Relaxed point defects in Cu2Al2Se3S (C2)

Each is one defect in a periodic cell, named by the atoms that it adds and removes. Nearby atoms may have rearranged, and its site needn't be the most stable one. Unless it was free, the lattice is the bulk crystal's, which may come from another functional.

Mg in place of one Al atom (Al31Cu32MgS16Se48, charge -1), relaxed in r2SCAN:
128
Lattice="-14.6484 0 4.9323 -9.7186 -11.0392 -4.9366 9.7186 -11.0392 4.9366" pbc="T T T"
Cu -11.548 -11.054 -4.219
Mg -9.182 -8.417 -3.062
S -4.836 -12.458 -2.454
S -4.856 -6.896 -2.455
S -11.072 -9.762 -2.43
Al -6.632 -11.151 -1.915
Al -12.768 -8.446 -1.865
Al -6.672 -5.635 -1.833
Se -8.509 -12.496 -1.237
Se -14.665 -9.755 -1.223
Se -8.485 -6.937 -1.156
Cu -4.28 -13.807 -0.713
Cu -10.389 -11.047 -0.704
Cu -4.288 -8.279 -0.727
Se -6.093 -15.277 0.002
Se -12.19 -12.524 0.006
Se -18.254 -9.767 -0.01
Se -6.093 -9.764 -0.011
Se -12.191 -7.003 -0.016
Se -6.063 -4.21 0.007
Cu -7.885 -19.322 0.73
Cu -13.979 -16.561 0.735
Cu -1.802 -16.565 0.711
Cu -20.073 -13.793 0.726
Cu -7.887 -13.788 0.726
Cu -13.982 -11.039 0.734
Cu -1.792 -11.042 0.729
Cu -20.033 -8.284 0.747
Cu -7.869 -8.263 0.749
Cu -13.972 -5.522 0.726
Cu -1.795 -5.513 0.737
Cu -7.891 -2.772 0.725
Se -3.666 -18.037 1.245
Se -9.755 -15.259 1.234
Se 2.436 -15.272 1.241
Se -15.843 -12.512 1.233
Se -3.661 -12.507 1.238
Se -21.845 -9.792 1.204
Se -9.746 -9.741 1.235
Se 2.427 -9.747 1.238
Se -15.851 -6.978 1.234
Se -3.664 -6.982 1.238
Se -9.763 -4.228 1.23
Se 2.421 -4.219 1.234
Se -3.689 -1.481 1.236
Al -5.523 -16.684 1.864
Al -11.631 -13.916 1.865
Al 0.563 -13.936 1.865
Al -17.715 -11.165 1.862
Al -5.532 -11.149 1.852
Al -11.621 -8.391 1.85
Al 0.56 -8.393 1.867
Al -17.721 -5.631 1.872
Al -5.534 -5.622 1.867
Al -11.614 -2.875 1.867
Al 0.559 -2.849 1.872
Al -5.542 -0.121 1.876
S -7.328 -17.946 2.463
S -13.413 -15.188 2.464
S -1.242 -15.199 2.458
S -7.323 -12.426 2.469
S -13.414 -9.671 2.469
S -1.234 -9.669 2.467
S -7.316 -6.9 2.487
S 4.857 -6.907 2.469
S -13.416 -4.148 2.461
S -1.23 -4.141 2.47
S -7.337 -1.403 2.461
Al -9.122 -16.674 3.063
Al -15.212 -13.923 3.062
Al -3.021 -13.918 3.063
Al -9.124 -11.151 3.059
Al 3.064 -11.161 3.068
Al -15.213 -8.396 3.057
Al -3.03 -8.389 3.068
Al -9.12 -5.631 3.057
Al 3.066 -5.626 3.062
Al -15.203 -2.864 3.068
Al -3.032 -2.87 3.067
Al -9.122 -0.119 3.066
Se -10.971 -18.029 3.709
Se -17.087 -15.263 3.683
Se -4.893 -15.268 3.694
Se -10.983 -12.514 3.698
Se 1.196 -12.514 3.694
Se -17.076 -9.751 3.694
Se -4.891 -9.754 3.694
Se -10.987 -6.989 3.692
Se 1.202 -6.988 3.696
Se -17.067 -4.222 3.696
Se -4.889 -4.23 3.707
Se -10.987 -1.472 3.691
Cu -6.763 -19.298 4.207
Cu -12.831 -16.559 4.193
Cu -0.652 -16.558 4.194
Cu -6.745 -13.794 4.205
Cu 5.447 -13.791 4.195
Cu -12.84 -11.043 4.206
Cu -0.656 -11.038 4.205
Cu -6.749 -8.293 4.196
Cu 5.441 -8.276 4.208
Cu -12.84 -5.514 4.201
Cu -0.653 -5.512 4.205
Cu -6.749 -2.76 4.204
Se -14.663 -17.97 4.848
Se -8.551 -15.274 4.931
Se -14.646 -12.525 4.932
Se -2.464 -12.518 4.932
Se -8.56 -9.756 4.927
Se 3.628 -9.762 4.932
Se -14.65 -6.997 4.928
Se -2.458 -6.996 4.937
Se -8.565 -4.231 4.927
Se -14.651 -1.462 4.927
Cu -10.353 -13.804 5.671
Cu -4.257 -11.036 5.669
Cu -10.353 -8.275 5.664
Se -6.144 -6.984 6.128
Se -6.13 -12.502 6.169
Se -0.039 -9.746 6.17
Al -7.991 -11.138 6.807
Al -1.907 -8.393 6.817
Al -7.994 -5.633 6.791
S -9.784 -12.425 7.397
S -3.705 -9.662 7.397
Al -5.487 -8.342 7.995
Se -7.347 -9.736 8.624
Cu -3.108 -11.02 9.138

Mg in place of one Al atom (Al31Cu32MgS16Se48, atomic moments summing to 0.9 μB), relaxed in r2SCAN:
128
Lattice="-14.6484 0 4.9323 -9.7186 -11.0392 -4.9366 9.7186 -11.0392 4.9366" pbc="T T T"
Cu -11.547 -11.063 -4.22
Mg -9.18 -8.427 -3.059
S -4.831 -12.465 -2.454
S -4.853 -6.904 -2.461
S -11.074 -9.768 -2.432
Al -6.629 -11.162 -1.913
Al -12.773 -8.45 -1.864
Al -6.661 -5.637 -1.835
Se -8.508 -12.5 -1.238
Se -14.667 -9.761 -1.222
Se -8.479 -6.939 -1.154
Cu -4.276 -13.813 -0.714
Cu -10.389 -11.051 -0.707
Cu -4.286 -8.281 -0.732
Se -6.09 -15.278 0.001
Se -12.19 -12.525 0.005
Se -18.255 -9.77 -0.013
Se -6.091 -9.765 -0.013
Se -12.187 -7.007 -0.016
Se -6.063 -4.212 0.008
Cu -7.885 -19.325 0.728
Cu -13.98 -16.562 0.733
Cu -1.801 -16.561 0.706
Cu -20.071 -13.796 0.724
Cu -7.885 -13.79 0.723
Cu -13.982 -11.041 0.732
Cu -1.793 -11.043 0.728
Cu -20.033 -8.289 0.733
Cu -7.87 -8.267 0.748
Cu -13.973 -5.528 0.724
Cu -1.795 -5.516 0.735
Cu -7.893 -2.776 0.721
Se -3.665 -18.04 1.244
Se -9.751 -15.261 1.231
Se 2.433 -15.278 1.238
Se -15.842 -12.518 1.23
Se -3.661 -12.51 1.236
Se -21.841 -9.796 1.205
Se -9.747 -9.747 1.23
Se 2.429 -9.749 1.236
Se -15.848 -6.984 1.23
Se -3.661 -6.988 1.233
Se -9.763 -4.231 1.227
Se 2.425 -4.222 1.232
Se -3.687 -1.487 1.234
Al -5.524 -16.686 1.866
Al -11.623 -13.918 1.865
Al 0.564 -13.934 1.866
Al -17.711 -11.167 1.864
Al -5.53 -11.154 1.855
Al -11.623 -8.395 1.855
Al 0.561 -8.396 1.867
Al -17.716 -5.635 1.869
Al -5.525 -5.628 1.866
Al -11.62 -2.88 1.866
Al 0.562 -2.861 1.873
Al -5.543 -0.125 1.873
S -7.327 -17.952 2.462
S -13.407 -15.194 2.462
S -1.241 -15.203 2.462
S -7.321 -12.432 2.468
S -13.414 -9.676 2.468
S -1.233 -9.675 2.467
S -7.317 -6.903 2.484
S 4.856 -6.914 2.471
S -13.416 -4.157 2.461
S -1.229 -4.149 2.471
S -7.337 -1.411 2.458
Al -9.117 -16.673 3.062
Al -15.204 -13.923 3.063
Al -3.026 -13.919 3.067
Al -9.12 -11.159 3.061
Al 3.065 -11.161 3.067
Al -15.212 -8.399 3.058
Al -3.025 -8.393 3.066
Al -9.125 -5.634 3.06
Al 3.065 -5.631 3.063
Al -15.202 -2.872 3.064
Al -3.027 -2.879 3.068
Al -9.121 -0.124 3.061
Se -10.97 -18.03 3.705
Se -17.083 -15.267 3.684
Se -4.893 -15.271 3.696
Se -10.983 -12.515 3.701
Se 1.197 -12.516 3.695
Se -17.075 -9.754 3.694
Se -4.889 -9.756 3.695
Se -10.987 -6.993 3.694
Se 1.202 -6.992 3.698
Se -17.068 -4.226 3.697
Se -4.89 -4.234 3.708
Se -10.985 -1.48 3.69
Cu -6.763 -19.303 4.205
Cu -12.839 -16.569 4.194
Cu -0.646 -16.569 4.197
Cu -6.744 -13.798 4.205
Cu 5.445 -13.796 4.194
Cu -12.839 -11.044 4.206
Cu -0.656 -11.042 4.205
Cu -6.748 -8.293 4.193
Cu 5.443 -8.281 4.209
Cu -12.84 -5.519 4.203
Cu -0.652 -5.518 4.206
Cu -6.747 -2.763 4.201
Se -14.667 -17.971 4.849
Se -8.551 -15.274 4.931
Se -14.645 -12.524 4.932
Se -2.465 -12.518 4.933
Se -8.557 -9.757 4.927
Se 3.629 -9.763 4.932
Se -14.65 -6.999 4.929
Se -2.46 -6.997 4.937
Se -8.561 -4.234 4.928
Se -14.65 -1.467 4.927
Cu -10.357 -13.808 5.67
Cu -4.258 -11.035 5.671
Cu -10.352 -8.279 5.664
Se -6.141 -6.989 6.127
Se -6.128 -12.504 6.167
Se -0.036 -9.75 6.166
Al -7.99 -11.146 6.806
Al -1.902 -8.399 6.813
Al -7.996 -5.642 6.792
S -9.785 -12.43 7.397
S -3.699 -9.669 7.403
Al -5.484 -8.354 7.994
Se -7.346 -9.74 8.627
Cu -3.107 -11.031 9.148

Sb in place of one Se atom (Al32Cu32S16SbSe47, charge -1), relaxed in r2SCAN:
128
Lattice="-14.6484 0 4.9323 -9.7186 -11.0392 -4.9366 9.7186 -11.0392 4.9366" pbc="T T T"
Cu -11.518 -11.028 -4.206
Se -7.279 -9.78 -3.674
Al -9.162 -8.409 -3.038
S -4.867 -6.921 -2.465
S -10.959 -9.721 -2.425
Al -6.645 -11.173 -1.876
Al -12.733 -8.413 -1.888
Al -6.678 -5.653 -1.865
Se -8.514 -12.529 -1.231
Se -14.617 -9.754 -1.24
Se -8.496 -7.018 -1.167
Cu -4.308 -13.791 -0.725
Cu -10.364 -11.065 -0.704
Cu -4.285 -8.289 -0.731
Se -6.092 -15.291 0.003
Se -12.184 -12.516 -0.017
Se -18.279 -9.767 -0.004
Se -6.084 -9.776 0.002
Se -12.189 -7.007 -0.01
Se -6.087 -4.244 -0.002
Se -0.001 -1.478 -0.001
Cu -7.886 -19.331 0.731
Cu -13.997 -16.581 0.729
Cu -20.073 -13.809 0.724
Cu -7.884 -13.811 0.736
Cu -1.791 -11.059 0.73
Cu -13.981 -11.044 0.726
Cu -20.086 -8.296 0.736
Cu -13.98 -5.53 0.734
Cu -1.798 -5.53 0.731
Cu -7.889 -2.771 0.729
Cu -1.904 -16.49 0.774
Cu -7.871 -8.309 0.767
Se -3.698 -18.038 1.236
Se -9.755 -15.271 1.228
Se -15.843 -12.511 1.229
Se -3.663 -12.52 1.238
Se -9.756 -9.756 1.242
Se 2.426 -9.762 1.236
Se -15.854 -6.995 1.234
Se -3.666 -6.997 1.235
Se -9.764 -4.232 1.234
Se 2.426 -4.235 1.236
Se -3.666 -1.469 1.229
Se 2.47 -15.233 1.261
Al -11.622 -13.91 1.846
Al -5.538 -16.694 1.878
Al 0.557 -13.943 1.871
Al -17.717 -11.171 1.859
Al -5.528 -11.168 1.865
Al -11.627 -8.401 1.86
Al 0.561 -8.408 1.87
Al -17.728 -5.643 1.865
Al -5.535 -5.638 1.866
Al -11.623 -2.875 1.872
Al 0.558 -2.878 1.866
Al -5.535 -0.123 1.869
S -13.403 -15.17 2.422
S -7.326 -17.966 2.469
S -1.25 -15.175 2.51
S -19.506 -12.447 2.461
S -7.326 -12.441 2.469
S 4.852 -12.445 2.478
S -13.418 -9.683 2.469
S -1.235 -9.683 2.466
S -7.327 -6.907 2.468
S -13.418 -4.159 2.47
S -1.235 -4.16 2.466
S -7.328 -1.403 2.468
Al -9.116 -16.694 3.053
Al -15.213 -13.94 3.058
Al -3.028 -13.91 3.086
Al -9.125 -11.167 3.066
Al 3.06 -11.172 3.072
Al -15.216 -8.407 3.06
Al -3.027 -8.401 3.072
Al -9.12 -5.637 3.063
Al 3.073 -5.644 3.066
Al -15.212 -2.877 3.064
Al -3.031 -2.877 3.057
Al -9.123 -0.122 3.062
Se -10.956 -18.035 3.695
Se -4.894 -15.275 3.703
Se -17.12 -15.238 3.668
Se -10.987 -12.522 3.694
Se 1.189 -12.517 3.701
Se -17.078 -9.765 3.696
Se -4.896 -9.76 3.69
Se -10.985 -7.001 3.696
Se 1.202 -6.999 3.697
Se -17.077 -4.238 3.695
Se -4.889 -4.235 3.695
Se -10.988 -1.472 3.703
Cu -6.754 -19.33 4.209
Cu -0.64 -16.581 4.207
Cu -12.74 -16.481 4.162
Cu -6.752 -13.809 4.202
Cu 5.435 -13.809 4.213
Cu -12.847 -11.057 4.207
Cu -0.656 -11.042 4.212
Cu -6.766 -8.307 4.17
Cu 5.447 -8.298 4.2
Cu -12.839 -5.528 4.206
Cu -0.657 -5.529 4.204
Cu -6.749 -2.77 4.207
Sb -14.646 -17.874 4.932
Se -8.556 -15.29 4.925
Se -14.649 -12.542 4.93
Se -2.467 -12.513 4.946
Se -8.565 -9.775 4.928
Se 3.626 -9.768 4.933
Se -14.649 -7.01 4.93
Se -2.461 -7.007 4.939
Se -8.563 -4.242 4.928
Cu -4.271 -11.065 5.644
Cu -10.327 -13.79 5.664
Cu -10.353 -8.29 5.668
Se -6.155 -7.012 6.097
Se -6.138 -12.524 6.163
Se -0.039 -9.749 6.173
Al -8.01 -11.173 6.808
Al -1.926 -8.412 6.822
Al -7.977 -5.652 6.794
S -3.699 -9.719 7.365
S -9.785 -6.921 7.401
Al -5.496 -8.405 7.97
Se -7.373 -9.785 8.608
Cu -3.12 -11.026 9.146

Sb in place of one Se atom (Al32Cu32S16SbSe47, atomic moments summing to 0.6 μB), relaxed in r2SCAN:
128
Lattice="-14.6484 0 4.9323 -9.7186 -11.0392 -4.9366 9.7186 -11.0392 4.9366" pbc="T T T"
Cu -11.516 -11.038 -4.209
Se -7.284 -9.776 -3.678
Al -9.151 -8.431 -2.992
S -4.864 -6.92 -2.465
S -10.96 -9.72 -2.432
Al -6.644 -11.176 -1.869
Al -12.726 -8.412 -1.867
Al -6.66 -5.661 -1.836
Se -8.512 -12.529 -1.232
Se -14.615 -9.741 -1.244
Se -8.495 -7.014 -1.156
Se -2.43 -4.238 -1.234
Cu -4.306 -13.791 -0.722
Cu -10.362 -11.064 -0.705
Cu -4.286 -8.287 -0.729
Sb -0.002 -17.878 0.005
Se -6.092 -15.291 0
Se -12.187 -12.511 -0.019
Se -18.282 -9.754 -0.007
Se -6.085 -9.775 0
Se -12.18 -7.002 -0.004
Se -6.086 -4.235 0.005
Se -0.002 -1.48 -0.001
Cu -7.884 -19.322 0.729
Cu -14.002 -16.578 0.718
Cu -20.076 -13.806 0.726
Cu -7.885 -13.815 0.735
Cu -13.977 -11.032 0.723
Cu -1.798 -11.047 0.732
Cu -20.085 -8.293 0.739
Cu -13.977 -5.53 0.735
Cu -1.798 -5.529 0.733
Cu -7.887 -2.764 0.737
Cu -1.91 -16.414 0.756
Cu -7.869 -8.315 0.776
Se -3.648 -18.031 1.227
Se -9.759 -15.277 1.229
Se -15.848 -12.494 1.218
Se -3.663 -12.516 1.238
Se -9.755 -9.758 1.244
Se 2.426 -9.753 1.235
Se -15.851 -6.993 1.234
Se -3.67 -6.992 1.232
Se -9.761 -4.223 1.233
Se 2.425 -4.234 1.234
Se -3.666 -1.466 1.227
Se 2.447 -15.235 1.291
Al -11.612 -13.897 1.839
Al -5.531 -16.683 1.871
Al 0.549 -13.898 1.883
Al -17.72 -11.154 1.861
Al -5.533 -11.168 1.864
Al -11.622 -8.4 1.868
Al 0.558 -8.402 1.868
Al -17.718 -5.644 1.87
Al -5.533 -5.635 1.871
Al -11.627 -2.877 1.875
Al 0.558 -2.881 1.866
Al -5.532 -0.117 1.867
S -13.421 -15.156 2.407
S -7.328 -17.958 2.468
S -1.242 -15.156 2.525
S -19.502 -12.445 2.46
S -7.327 -12.445 2.468
S 4.848 -12.445 2.475
S -13.416 -9.678 2.468
S -1.237 -9.678 2.468
S -7.327 -6.903 2.468
S 4.859 -6.92 2.469
S -13.419 -4.159 2.469
S -1.235 -4.159 2.468
S -7.327 -1.391 2.469
Al -15.215 -13.897 3.049
Al -9.126 -16.684 3.062
Al -3.043 -13.896 3.094
Al -9.121 -11.168 3.067
Al 3.064 -11.154 3.07
Al -15.212 -8.402 3.063
Al -3.033 -8.4 3.062
Al -9.123 -5.635 3.058
Al 3.065 -5.643 3.061
Al -15.212 -2.88 3.065
Al -3.029 -2.876 3.053
Al -9.124 -0.118 3.065
Se -17.109 -15.233 3.644
Se -11.008 -18.038 3.704
Se -4.895 -15.28 3.704
Se -10.989 -12.522 3.695
Se 1.196 -12.5 3.712
Se -17.078 -9.757 3.697
Se -4.897 -9.761 3.688
Se -10.983 -6.996 3.699
Se 1.199 -6.996 3.698
Se -4.892 -4.226 3.696
Se -10.987 -1.471 3.703
Cu -6.754 -19.321 4.208
Cu -0.637 -16.575 4.214
Cu -12.726 -16.404 4.177
Cu -6.753 -13.812 4.204
Cu 5.438 -13.805 4.211
Cu -12.84 -11.045 4.206
Cu -0.659 -11.033 4.214
Cu -6.768 -8.313 4.161
Cu 5.447 -8.292 4.199
Cu -12.839 -5.528 4.204
Cu -0.66 -5.53 4.202
Cu -6.752 -2.762 4.202
Se -8.559 -15.291 4.93
Se -14.649 -12.522 4.929
Se -2.465 -12.509 4.948
Se -8.565 -9.774 4.929
Se 3.632 -9.755 4.934
Se -14.649 -7.004 4.93
Se -2.47 -7.003 4.932
Se -8.565 -4.236 4.923
Cu -4.279 -11.066 5.64
Cu -10.336 -13.797 5.662
Cu -10.352 -8.288 5.667
Se -6.157 -7.01 6.089
Se -6.141 -12.524 6.165
Se -0.034 -9.739 6.175
Al -8.009 -11.171 6.803
Al -1.928 -8.416 6.795
Al -7.994 -5.658 6.771
S -3.69 -9.725 7.365
Al -5.487 -8.427 7.92
Se -7.359 -9.771 8.611
Cu -3.122 -11.038 9.147

Ag in place of one Al atom (AgAl11Cu12S6Se18, charge -2), loosely relaxed in r2SCAN:
48
Lattice="3.6268 -8.2794 4.9355 3.6268 8.2794 4.9355 -4.9298 0 9.8689" pbc="T T T"
Se 1.163 -1.392 3.677
Se 1.236 4.147 3.858
Cu -0.749 0 4.265
Se 3.568 1.256 4.94
Cu 1.807 -2.717 5.603
Cu 1.84 2.818 5.734
Se -0.034 1.309 6.187
Ag 4.106 -5.675 6.83
Al 4.188 -0.121 6.789
Al 4.184 5.47 6.799
S 2.386 -1.395 7.384
S 2.165 -7.073 7.459
S 2.428 4.173 7.468
Al 0.552 -5.718 8.023
Al 0.614 -0.114 7.997
Al 0.59 5.403 8.018
Se -1.242 -1.48 8.615
Se 4.857 1.287 8.604
Se -1.249 4.028 8.648
Cu 2.955 -2.742 9.123
Cu -3.063 0.046 9.129
Cu 3.041 2.777 9.163
Se 1.245 1.276 9.847
Se 1.144 -4.257 9.856
Se 1.105 6.779 9.914
Cu -0.643 -2.772 10.594
Cu 5.388 -0.053 10.579
Cu -0.552 2.748 10.609
Se -2.338 1.251 11.049
Se 3.53 -1.502 11.129
Se 3.599 4.052 11.146
Al 1.713 -5.628 11.737
Al 1.704 -0.111 11.752
Al 1.714 5.374 11.75
S -0.085 -6.886 12.33
S -0.056 -1.406 12.325
S -0.097 4.154 12.343
Al -1.864 -5.549 12.934
Al -1.859 -0.095 12.858
Al -1.908 5.418 13.01
Se 2.24 1.304 13.6
Cu 0.509 -2.771 14.038
Cu 0.382 2.775 14.085
Se -1.353 -4.114 14.672
Se -1.264 6.88 14.804
Cu 2.938 0.016 15.549
Se 1.076 4.075 15.996
Se 1.112 -1.491 16.051

Ag in place of one Al atom (AgAl11Cu12S6Se18, atomic moments summing to 1.7 μB), loosely relaxed in r2SCAN:
48
Lattice="3.6268 -8.2794 4.9355 3.6268 8.2794 4.9355 -4.9298 0 9.8689" pbc="T T T"
Se 1.184 -1.406 3.669
Se 1.25 4.101 3.842
Cu -0.727 -0.006 4.26
Se 3.594 1.273 4.946
Cu 1.817 -2.721 5.595
Cu 1.848 2.796 5.735
Se -0.026 1.291 6.192
Ag 4.15 -5.674 6.789
Al 4.186 -0.128 6.795
Al 4.204 5.434 6.792
S 2.396 -1.424 7.404
S 2.217 -7.072 7.454
S 2.429 4.158 7.461
Al 0.559 -5.713 8.014
Al 0.606 -0.136 8.002
Al 0.61 5.411 8.018
Se -1.252 -1.5 8.637
Se 4.843 1.277 8.619
Se -1.255 4.047 8.637
Cu 2.983 -2.798 9.145
Cu -3.065 0.011 9.158
Cu 3.02 2.767 9.163
Se 1.164 -4.274 9.859
Se 1.234 1.268 9.853
Se 1.124 6.793 9.911
Cu -0.609 -2.795 10.592
Cu 5.408 -0.044 10.594
Cu -0.545 2.733 10.56
Se -2.328 1.25 11.032
Se 3.563 -1.497 11.105
Se 3.608 4.053 11.134
Al 1.717 -5.646 11.745
Al 1.718 5.373 11.747
Al 1.719 -0.114 11.76
S -0.076 -6.908 12.35
S -0.053 -1.411 12.316
S -0.089 4.127 12.321
Al -1.874 -5.586 12.913
Al -1.833 -0.095 12.897
Al -1.887 5.407 12.971
Se 2.276 1.287 13.603
Cu 0.49 -2.78 14.041
Cu 0.425 2.768 14.06
Se -1.356 -4.12 14.666
Se -1.273 6.85 14.801
Cu 2.95 0.001 15.561
Se 1.11 -1.49 16.038
Se 1.103 4.057 15.988

Ag in place of one Al atom (AgAl11Cu12S6Se18, charge +2, atomic moments summing to 1.7 μB), loosely relaxed in r2SCAN:
48
Lattice="3.6268 -8.2794 4.9355 3.6268 8.2794 4.9355 -4.9298 0 9.8689" pbc="T T T"
Se 1.175 -1.414 3.688
Se 1.24 4.104 3.833
Cu -0.732 -0.014 4.255
Se 3.611 1.28 4.95
Cu 1.823 -2.724 5.6
Cu 1.847 2.785 5.708
Se -0.029 1.296 6.178
Ag 4.151 -5.689 6.806
Al 4.197 -0.116 6.811
Al 4.206 5.431 6.792
S 2.23 -7.084 7.447
S 2.405 -1.429 7.407
S 2.417 4.152 7.438
Al 0.57 -5.681 7.997
Al 0.599 -0.139 7.991
Al 0.602 5.414 8.011
Se -1.259 -1.504 8.645
Se 4.832 1.292 8.642
Se -1.274 4.053 8.641
Cu 2.984 -2.803 9.153
Cu -3.067 0.004 9.165
Cu 2.984 2.762 9.15
Se 1.167 -4.257 9.853
Se 1.204 1.28 9.851
Se 1.119 6.803 9.905
Cu -0.568 2.729 10.548
Cu -0.602 -2.796 10.587
Cu 5.418 -0.051 10.593
Se -2.337 1.238 11.031
Se 3.572 -1.49 11.09
Se 3.608 4.058 11.101
Al 1.708 -5.644 11.742
Al 1.714 5.374 11.746
Al 1.717 -0.107 11.754
S -0.049 -1.423 12.318
S -0.087 4.103 12.325
S -0.084 -6.916 12.355
Al -1.875 -5.584 12.927
Al -1.826 -0.106 12.916
Al -1.865 5.414 12.966
Se 2.297 1.29 13.599
Cu 0.482 -2.773 14.06
Cu 0.448 2.761 14.075
Se -1.339 -4.112 14.713
Se -1.271 6.854 14.802
Cu 2.952 0.001 15.546
Se 1.122 -1.488 16.037
Se 1.118 4.06 15.999

Ag in place of one Al atom (AgAl11Cu12S6Se18, charge +4), loosely relaxed in r2SCAN:
48
Lattice="3.6268 -8.2794 4.9355 3.6268 8.2794 4.9355 -4.9298 0 9.8689" pbc="T T T"
Se 1.173 -1.423 3.727
Se 1.222 4.09 3.838
Cu -0.733 -0.022 4.26
Se 3.622 1.298 4.97
Cu 1.834 -2.749 5.615
Cu 1.838 2.78 5.714
Se -0.029 1.297 6.163
Ag 4.152 -5.722 6.83
Al 4.208 -0.12 6.826
Al 4.214 5.441 6.802
S 2.409 -1.438 7.411
S 2.421 4.155 7.43
S 2.213 -7.079 7.47
Al 0.541 -5.651 7.997
Al 0.6 -0.137 7.984
Al 0.599 5.415 8.005
Se -1.286 4.06 8.64
Se -1.261 -1.502 8.655
Se 4.82 1.29 8.662
Cu 2.957 2.756 9.145
Cu 2.987 -2.803 9.167
Cu -3.073 0.011 9.159
Se 1.162 -4.239 9.856
Se 1.196 1.276 9.859
Se 1.113 6.812 9.902
Cu -0.576 2.728 10.529
Cu -0.6 -2.783 10.589
Cu 5.431 -0.031 10.605
Se -2.338 1.236 11.029
Se 3.585 -1.475 11.08
Se 3.599 4.064 11.077
Al 1.708 -5.641 11.741
Al 1.709 -0.109 11.764
Al 1.707 5.38 11.75
S -0.063 -1.43 12.335
S -0.083 4.078 12.323
S -0.082 -6.928 12.351
Al -1.876 -5.604 12.936
Al -1.827 -0.098 12.948
Al -1.848 5.401 12.969
Se 2.286 1.292 13.615
Cu 0.464 -2.782 14.076
Cu 0.452 2.773 14.101
Se -1.333 -4.124 14.748
Se -1.275 6.865 14.81
Cu 2.944 -0.006 15.539
Se 1.133 -1.503 16.039
Se 1.136 4.066 16.019

Ag in place of one Al atom (AgAl11Cu12S6Se18, charge -4), loosely relaxed in r2SCAN:
48
Lattice="3.6268 -8.2794 4.9355 3.6268 8.2794 4.9355 -4.9298 0 9.8689" pbc="T T T"
Se 1.198 -1.384 3.733
Se 1.273 4.212 3.876
Cu -0.771 -0.031 4.238
Se 3.589 1.281 4.909
Cu 1.849 -2.756 5.605
Cu 1.839 2.81 5.72
Se -0.065 1.326 6.154
Al 4.224 -0.071 6.776
Ag 4.076 -5.634 6.882
Al 3.684 5.647 6.899
S 2.394 -1.335 7.327
S 2.139 -7.064 7.433
S 2.489 3.808 7.616
Al 1.027 5.578 7.794
Al 0.518 -5.741 8.031
Al 0.621 -0.072 7.964
Se -1.089 4.188 8.521
Se -1.206 -1.46 8.599
Se 5.002 1.168 8.634
Cu 2.917 -2.743 9.025
Cu -2.974 0.159 9.014
Cu 3.165 2.5 9.301
Se 1.104 -4.235 9.824
Se 1.149 1.305 9.848
Se 1.084 6.776 9.967
Cu -0.637 2.867 10.487
Cu -0.744 -2.807 10.597
Se 3.302 -1.463 11.021
Se -2.355 1.299 11.035
Se 3.6 4.036 11.157
Cu 5.663 -0.929 11.518
Al 1.751 -5.529 11.748
Al 1.586 -0.1 11.727
Al 1.706 5.381 11.752
S -0.077 -6.775 12.261
S -0.148 -1.401 12.318
S -0.099 4.136 12.313
Al -1.936 -5.492 12.859
Al -1.909 -0.079 12.852
Al -1.861 5.481 12.97
Se 2.194 1.304 13.589
Cu 0.556 -2.814 13.951
Cu 0.407 2.865 14.139
Se -1.312 -4.135 14.648
Se -1.11 6.935 14.644
Cu 2.926 0.029 15.567
Se 1.089 -1.502 15.975
Se 0.897 4.207 16.052

Ag in place of one Al atom (AgAl11Cu12S6Se18, charge -3, atomic moments summing to 0.5 μB), loosely relaxed in r2SCAN:
48
Lattice="3.6268 -8.2794 4.9355 3.6268 8.2794 4.9355 -4.9298 0 9.8689" pbc="T T T"
Se 1.199 -1.392 3.714
Se 1.248 4.19 3.876
Cu -0.783 -0.063 4.152
Se 3.58 1.273 4.912
Cu 1.835 -2.747 5.614
Cu 1.815 2.775 5.712
Se -0.083 1.295 6.131
Ag 4.125 -5.627 6.836
Al 4.209 -0.072 6.785
Al 3.899 5.571 6.856
S 2.382 -1.346 7.342
S 2.155 -7.007 7.415
S 2.458 3.937 7.534
Al 0.864 5.536 7.87
Al 0.517 -5.71 8.029
Al 0.602 -0.081 7.962
Se -1.238 -1.459 8.607
Se 4.956 1.205 8.63
Se -1.124 4.142 8.556
Cu 2.915 -2.748 9.036
Cu -3.018 0.135 9.055
Cu 3.131 2.6 9.23
Se 1.103 -4.223 9.837
Se 1.186 1.298 9.835
Se 1.077 6.783 9.949
Cu -0.598 2.839 10.526
Cu -0.722 -2.777 10.598
Se 3.399 -1.477 11.038
Se -2.334 1.283 11.033
Se 3.585 4.052 11.143
Cu 5.692 -0.87 11.542
Al 1.739 -5.555 11.736
Al 1.643 -0.089 11.732
Al 1.701 5.384 11.754
S -0.084 -6.8 12.285
S -0.094 -1.398 12.314
S -0.108 4.153 12.33
Al -1.873 -0.083 12.844
Al -1.927 -5.511 12.884
Al -1.899 5.458 12.982
Se 2.211 1.312 13.595
Cu 0.553 -2.797 13.976
Cu 0.39 2.84 14.122
Se -1.326 -4.11 14.64
Se -1.19 6.921 14.72
Cu 2.92 0.032 15.568
Se 1.089 -1.495 16.003
Se 0.949 4.173 16.032
